Relaxed structures: P63/mmc ScAl3C3(0001) on P63/mmc WSe2(0001)

2 cells of ScAl3C3(0001) on 2 of WSe2(0001), with [2-1-10] along [11-20]; the film is strained by −1.3% and −1.3% in the plane and +0.7% along its normal. The learned potential PET-MAD placed the film on the substrate, for up to three pairs of terminations. DFT then relaxed up to 6 Å on each side of the interface, with the rest of the substrate held and the rest of the film rigid, and the same atoms of each slab alone.

The strained slab of P63/mmc ScAl3C3(0001) alone (18 Al, 18 C and 6 Sc atoms), relaxed in r2SCAN+rVV10:
42
Lattice="3.2993 0 0 0 5.7146 0 0 0 38.4" pbc="T T F"
Sc 3.291 2.023 6.942
C 1.642 1.019 7.949
C 3.291 3.703 8.205
Al 3.291 5.6 8.632
Al 1.642 2.923 8.859
C 3.292 5.699 10.749
Al 1.642 0.928 10.809
C 1.642 2.83 10.844
Al 3.292 3.792 10.766
Al 1.642 2.834 12.822
Al 3.292 5.691 12.822
C 1.643 0.93 13.544
C 3.292 3.788 13.544
Sc 3.292 1.882 15.004
Sc 1.642 4.739 15.004
C 1.643 2.836 16.463
C 3.292 5.693 16.463
Al 1.643 0.93 17.184
Al 3.293 3.787 17.184
C 1.642 0.929 19.204
Al 1.642 2.833 19.203
C 3.292 3.786 19.204
Al 3.292 5.69 19.203
Al 1.643 0.93 21.224
Al 3.292 3.788 21.224
C 1.642 2.834 21.944
C 3.292 5.691 21.944
Sc 3.293 1.883 23.404
Sc 1.643 4.74 23.404
C 1.642 0.929 24.864
C 3.292 3.786 24.864
Al 1.641 2.835 25.587
Al 3.291 5.692 25.587
Al 1.641 0.935 27.626
Al 3.291 3.777 27.647
C 3.29 5.683 27.563
C 1.641 2.838 27.657
Al 3.289 0.069 29.533
Al 1.64 2.734 29.789
C 1.64 0.829 30.187
C 3.29 3.888 30.406
Sc 1.638 4.892 31.458
